Relaxed structures: Tl(0001) on HfC(001) (rock salt structure)

The metal film is strained to fit the substrate, and the learned potential PET-MAD placed it. DFT then relaxed the substrate's upper half and the film's two nearest planes, with the rest of the film rigid.

The interface (44 C, 44 Hf and 48 Tl atoms), relaxed in r2SCAN+rVV10:
136
Lattice="3.2741 9.8222 0 -9.8222 6.5481 0 0 0 29.5128" pbc="T T F"
C -1.637 1.636 5.5
C -4.911 4.911 5.5
C -1.637 4.911 5.5
C 1.637 4.911 5.5
C -8.185 8.185 5.5
C -4.911 8.185 5.5
C -1.637 8.185 5.5
C 1.637 8.185 5.5
C -4.911 11.459 5.5
C -1.637 11.459 5.5
C -4.911 14.733 5.5
Hf 0 0 5.581
Hf -3.274 3.274 5.581
Hf 0 3.274 5.581
Hf -6.548 6.548 5.581
Hf -3.274 6.548 5.581
Hf 0 6.548 5.581
Hf -6.548 9.822 5.581
Hf -3.274 9.822 5.581
Hf 0 9.822 5.581
Hf -6.548 13.097 5.581
Hf -3.274 13.097 5.581
C 0 0 7.819
Hf -1.637 1.637 7.819
C -3.274 3.274 7.819
C 0 3.274 7.819
Hf -4.911 4.911 7.819
Hf -1.637 4.911 7.819
Hf 1.637 4.911 7.819
C -6.548 6.548 7.819
C -3.274 6.548 7.819
C 0 6.548 7.819
Hf -8.185 8.185 7.819
Hf -4.911 8.185 7.819
Hf -1.637 8.185 7.819
Hf 1.637 8.185 7.819
C -6.548 9.822 7.819
C -3.274 9.822 7.819
C 0 9.822 7.819
Hf -4.911 11.459 7.819
Hf -1.637 11.459 7.819
C -6.548 13.096 7.819
C -3.274 13.096 7.819
Hf -4.911 14.733 7.819
C -1.636 1.639 10.145
Hf -3.273 3.272 10.103
Hf 0.003 3.274 10.108
C -4.912 4.91 10.143
C -1.635 4.912 10.143
C 1.637 4.911 10.143
Hf -6.551 6.549 10.108
Hf -9.818 6.551 10.108
Hf -3.274 6.551 10.102
Hf 0.005 6.553 10.105
C -4.91 8.184 10.144
C -1.635 8.186 10.142
C 1.639 8.187 10.143
Hf -6.551 9.819 10.107
Hf -3.276 9.822 10.103
Hf 0.004 9.823 10.104
C -4.912 11.457 10.143
C -1.637 11.459 10.143
Hf -6.548 13.096 10.105
Hf -3.278 13.091 10.105
C -4.91 14.732 10.143
C -8.185 8.185 10.154
Hf -1.635 1.635 12.37
C -3.278 3.274 12.448
Hf -4.908 4.904 12.351
Hf -1.637 4.921 12.352
C -3.269 6.55 12.447
C 0.006 6.556 12.447
Hf -8.183 8.184 12.399
Hf -4.91 8.187 12.367
Hf -1.63 8.197 12.361
Hf 1.653 8.2 12.369
Hf -4.925 11.444 12.369
Hf -1.64 11.449 12.361
Hf -8.18 11.465 12.365
C -3.281 13.089 12.447
Hf -4.914 14.727 12.364
C 0.002 3.274 12.461
C -9.82 6.549 12.458
C -6.549 6.548 12.457
C -6.548 9.818 12.456
C -3.273 9.819 12.454
C 0.004 9.828 12.453
C -6.549 13.094 12.451
Tl -3.539 3.305 15.042
Tl -0.358 3.779 15.031
Tl -6.162 6.084 15.023
Tl -2.986 6.543 15.043
Tl -3.494 12.695 15.039
Tl 0.239 6.994 15.051
Tl -1.658 9.825 15.277
Tl -6.952 11.621 15.339
Tl -6.096 14.74 15.331
Tl -4.865 9.299 15.379
Tl 1.54 10.387 15.424
Tl -8.169 8.219 15.825
Tl -3.291 4.941 18.189
Tl -0.039 5.757 18.229
Tl -1.041 11.533 18.246
Tl -3.288 13.951 18.198
Tl -1.053 2.528 18.288
Tl -5.555 7.362 18.295
Tl -2.285 8.171 18.269
Tl 0.953 8.994 18.316
Tl -4.289 10.725 18.259
Tl -6.59 13.134 18.287
Tl -8.877 6.505 18.41
Tl -7.583 9.939 18.403
Tl -3.115 3.046 21.107
Tl 0.159 3.865 21.107
Tl -5.298 5.502 21.107
Tl -2.024 6.32 21.107
Tl 1.25 7.139 21.107
Tl -7.481 7.957 21.107
Tl -4.207 8.776 21.107
Tl -0.933 9.594 21.107
Tl 2.342 10.413 21.107
Tl -6.389 11.232 21.107
Tl -3.115 12.05 21.107
Tl -5.298 14.506 21.107
Tl -1.296 2.501 23.866
Tl -3.479 4.956 23.866
Tl -0.205 5.775 23.866
Tl -8.936 6.593 23.866
Tl -5.662 7.412 23.866
Tl -2.388 8.23 23.866
Tl 0.886 9.049 23.866
Tl -7.844 9.867 23.866
Tl -4.57 10.686 23.866
Tl -1.296 11.504 23.866
Tl -6.753 13.141 23.866
Tl -3.479 13.96 23.866

The strained film alone (48 Tl atoms), relaxed in r2SCAN+rVV10:
48
Lattice="3.2741 9.8222 0 -9.8222 6.5481 0 0 0 29.5128" pbc="T T F"
Tl -3.502 3.232 15.417
Tl -2.415 6.496 15.445
Tl -4.591 8.956 15.428
Tl 1.955 10.595 15.425
Tl -0.226 4.048 15.503
Tl -5.688 5.688 15.495
Tl 0.854 7.313 15.467
Tl -7.874 8.141 15.504
Tl -1.319 9.777 15.487
Tl -6.76 11.403 15.469
Tl -3.493 12.246 15.483
Tl -5.709 14.688 15.494
Tl -1.155 2.502 18.323
Tl -3.338 4.965 18.308
Tl -5.505 7.439 18.341
Tl -2.244 8.248 18.327
Tl 1.032 9.073 18.303
Tl -4.425 10.703 18.314
Tl -1.151 11.53 18.325
Tl -6.625 13.156 18.339
Tl -0.075 5.804 18.355
Tl -8.791 6.61 18.353
Tl -7.71 9.893 18.351
Tl -3.342 13.976 18.361
Tl -3.115 3.046 21.107
Tl 0.159 3.865 21.107
Tl -5.298 5.502 21.107
Tl -2.024 6.32 21.107
Tl 1.25 7.139 21.107
Tl -7.481 7.957 21.107
Tl -4.207 8.776 21.107
Tl -0.933 9.594 21.107
Tl 2.342 10.413 21.107
Tl -6.389 11.232 21.107
Tl -3.115 12.05 21.107
Tl -5.298 14.506 21.107
Tl -1.296 2.501 23.866
Tl -3.479 4.956 23.866
Tl -0.205 5.775 23.866
Tl -8.936 6.593 23.866
Tl -5.662 7.412 23.866
Tl -2.388 8.23 23.866
Tl 0.886 9.049 23.866
Tl -7.844 9.867 23.866
Tl -4.57 10.686 23.866
Tl -1.296 11.504 23.866
Tl -6.753 13.141 23.866
Tl -3.479 13.96 23.866

The substrate's slab alone (44 C and 44 Hf atoms), relaxed in r2SCAN+rVV10:
88
Lattice="3.2741 9.8222 0 -9.8222 6.5481 0 0 0 29.5128" pbc="T T F"
C -1.637 1.636 5.5
C -4.911 4.911 5.5
C -1.637 4.911 5.5
C 1.637 4.911 5.5
C -8.185 8.185 5.5
C -4.911 8.185 5.5
C -1.637 8.185 5.5
C 1.637 8.185 5.5
C -4.911 11.459 5.5
C -1.637 11.459 5.5
C -4.911 14.733 5.5
Hf 0 0 5.581
Hf -3.274 3.274 5.581
Hf 0 3.274 5.581
Hf -6.548 6.548 5.581
Hf -3.274 6.548 5.581
Hf 0 6.548 5.581
Hf -6.548 9.822 5.581
Hf -3.274 9.822 5.581
Hf 0 9.822 5.581
Hf -6.548 13.097 5.581
Hf -3.274 13.097 5.581
C 0 0 7.819
Hf -1.637 1.637 7.819
C -3.274 3.274 7.819
C 0 3.274 7.819
Hf -4.911 4.911 7.819
Hf -1.637 4.911 7.819
Hf 1.637 4.911 7.819
C -6.548 6.548 7.819
C -3.274 6.548 7.819
C 0 6.548 7.819
Hf -8.185 8.185 7.819
Hf -4.911 8.185 7.819
Hf -1.637 8.185 7.819
Hf 1.637 8.185 7.819
C -6.548 9.822 7.819
C -3.274 9.822 7.819
C 0 9.822 7.819
Hf -4.911 11.459 7.819
Hf -1.637 11.459 7.819
C -6.548 13.096 7.819
C -3.274 13.096 7.819
Hf -4.911 14.733 7.819
Hf 0 0 10.103
C -1.637 1.637 10.131
Hf -3.274 3.274 10.103
Hf 0 3.274 10.103
C -4.911 4.911 10.131
C -1.637 4.911 10.131
C 1.637 4.911 10.131
Hf -6.548 6.548 10.103
Hf -3.274 6.548 10.103
Hf 0 6.548 10.103
C -8.185 8.185 10.131
C -4.911 8.185 10.131
C -1.637 8.185 10.131
C 1.637 8.185 10.131
Hf -6.548 9.822 10.103
Hf -3.274 9.822 10.103
Hf 0 9.822 10.103
C -4.911 11.459 10.131
C -1.637 11.459 10.131
Hf -6.548 13.096 10.103
Hf -3.274 13.096 10.103
C -4.911 14.733 10.131
C 0 0 12.435
Hf -1.637 1.637 12.355
C -3.274 3.274 12.435
C 0 3.274 12.435
Hf -4.911 4.911 12.355
Hf -1.637 4.911 12.355
Hf 1.637 4.911 12.355
C -6.548 6.548 12.435
C -3.274 6.548 12.435
C 0 6.548 12.435
Hf -8.185 8.185 12.355
Hf -4.911 8.185 12.355
Hf -1.637 8.185 12.355
Hf 1.637 8.185 12.355
C -6.548 9.822 12.435
C -3.274 9.822 12.435
C 0 9.822 12.435
Hf -4.911 11.459 12.355
Hf -1.637 11.459 12.355
C -6.548 13.096 12.435
C -3.274 13.096 12.435
Hf -4.911 14.733 12.355

The strained film alone (48 Tl atoms), relaxed in r2SCAN+rVV10:
48
Lattice="3.2741 9.8222 0 -9.8222 6.5481 0 0 0 29.5128" pbc="T T F"
Tl -1.146 0.784 14.59
Tl -3.328 3.239 14.59
Tl -0.054 4.058 14.59
Tl -5.511 5.695 14.59
Tl -2.237 6.513 14.59
Tl 1.037 7.332 14.59
Tl -7.694 8.15 14.59
Tl -4.42 8.969 14.59
Tl -1.146 9.787 14.59
Tl -6.602 11.425 14.59
Tl -3.328 12.243 14.59
Tl -5.511 14.698 14.59
Tl -1.36 2.623 17.469
Tl -3.543 5.079 17.469
Tl -0.269 5.897 17.469
Tl -8.999 6.716 17.469
Tl -5.725 7.534 17.469
Tl -2.451 8.353 17.469
Tl 0.823 9.172 17.469
Tl -7.908 9.99 17.469
Tl -4.634 10.809 17.469
Tl -1.36 11.627 17.469
Tl -6.817 13.264 17.469
Tl -3.543 14.083 17.469
Tl -3.343 3.185 20.268
Tl -0.069 4.003 20.268
Tl -5.526 5.64 20.268
Tl -2.252 6.459 20.268
Tl 1.022 7.277 20.268
Tl -7.709 8.096 20.268
Tl -4.435 8.914 20.268
Tl -1.161 9.733 20.268
Tl 2.114 10.551 20.268
Tl -6.617 11.37 20.268
Tl -3.343 12.188 20.268
Tl -5.526 14.644 20.268
Tl -1.524 2.639 23.026
Tl -3.707 5.095 23.026
Tl -0.433 5.913 23.026
Tl -9.164 6.732 23.026
Tl -5.89 7.55 23.026
Tl -2.616 8.369 23.026
Tl 0.658 9.187 23.026
Tl -8.072 10.006 23.026
Tl -4.798 10.824 23.026
Tl -1.524 11.643 23.026
Tl -6.981 13.28 23.026
Tl -3.707 14.098 23.026
